Relaxed structures from a DFT study of the reaction Ru(EtCp)(dmpd)* → Ru(cyclo[C(CHCH3)CHCHCHCH])(dmpd)* + H* on Ru(0001) precovered with 5.0 H per nm²

They can include metastable forms and reference structures, such as a clean host or a free molecule. Learned potentials proposed many of the starting structures, and made any amorphous part.

A slab (H8Ru100), relaxed in rev-vdW-DF2 with the first 50 atoms held:
108
Lattice="13.5531 0 0 -6.7765 11.7373 0 0 0 27.5" pbc="T T F"
Ru 0 1.565 6
Ru 2.711 1.565 6
Ru 5.421 1.565 6
Ru 8.132 1.565 6
Ru 10.842 1.565 6
Ru -1.355 3.912 6
Ru 1.355 3.912 6
Ru 4.066 3.912 6
Ru 6.777 3.912 6
Ru 9.487 3.912 6
Ru -2.711 6.26 6
Ru 0 6.26 6
Ru 2.711 6.26 6
Ru 5.421 6.26 6
Ru 8.132 6.26 6
Ru -4.066 8.607 6
Ru -1.355 8.607 6
Ru 1.355 8.607 6
Ru 4.066 8.607 6
Ru 6.776 8.607 6
Ru -5.421 10.955 6
Ru -2.711 10.955 6
Ru 0 10.955 6
Ru 2.711 10.955 6
Ru 5.421 10.955 6
Ru 1.355 0.782 8.138
Ru 4.066 0.782 8.138
Ru 6.777 0.782 8.138
Ru 9.487 0.782 8.138
Ru 12.198 0.782 8.138
Ru 0 3.13 8.138
Ru 2.711 3.13 8.138
Ru 5.421 3.13 8.138
Ru 8.132 3.13 8.138
Ru 10.843 3.13 8.138
Ru -1.355 5.477 8.138
Ru 1.355 5.477 8.138
Ru 4.066 5.477 8.138
Ru 6.777 5.477 8.138
Ru 9.487 5.477 8.138
Ru -2.711 7.825 8.138
Ru 0 7.825 8.138
Ru 2.711 7.825 8.138
Ru 5.421 7.825 8.138
Ru 8.132 7.825 8.138
Ru -4.066 10.172 8.138
Ru -1.355 10.172 8.138
Ru 1.355 10.172 8.138
Ru 4.066 10.172 8.138
Ru 6.777 10.172 8.138
Ru -0.003 1.567 10.257
Ru 2.71 1.561 10.267
Ru 5.428 1.565 10.27
Ru 8.126 1.564 10.272
Ru 10.84 1.564 10.279
Ru -1.356 3.913 10.282
Ru 1.359 3.915 10.273
Ru 4.062 3.917 10.273
Ru 6.778 3.911 10.276
Ru 9.487 3.919 10.26
Ru -2.717 6.258 10.256
Ru -0.003 6.26 10.269
Ru 2.716 6.255 10.26
Ru 5.426 6.261 10.262
Ru 8.134 6.259 10.273
Ru -4.062 8.605 10.271
Ru -1.356 8.61 10.275
Ru 1.358 8.608 10.273
Ru 4.065 8.602 10.268
Ru 6.776 8.61 10.272
Ru -5.427 10.959 10.274
Ru -2.707 10.954 10.279
Ru -0.002 10.954 10.251
Ru 2.71 10.955 10.277
Ru 5.426 10.951 10.263
Ru 1.351 0.791 12.348
Ru -1.372 5.503 12.349
Ru 4.091 5.486 12.35
Ru 6.779 5.487 12.333
Ru 9.482 5.481 12.331
Ru 0.006 7.826 12.334
Ru 5.436 7.82 12.33
Ru 8.119 7.822 12.333
Ru 6.781 10.153 12.336
Ru 4.073 0.8 12.353
Ru 6.775 0.764 12.352
Ru 9.47 0.79 12.354
Ru 12.205 0.776 12.373
Ru 0.002 3.117 12.374
Ru 2.73 3.113 12.352
Ru 5.415 3.133 12.351
Ru 8.15 3.134 12.351
Ru 10.815 3.143 12.353
Ru 1.351 5.5 12.373
Ru -2.701 7.805 12.351
Ru 2.703 7.819 12.351
Ru -4.079 10.165 12.374
Ru -1.331 10.168 12.355
Ru 1.333 10.17 12.35
Ru 4.079 10.161 12.373
H 2.688 0.009 13.422
H -1.335 2.333 13.426
H 6.781 2.347 13.414
H -0.003 4.717 13.413
H 2.733 4.711 13.41
H -2.716 9.364 13.414
H 2.716 9.367 13.42
H 4.093 11.721 13.424
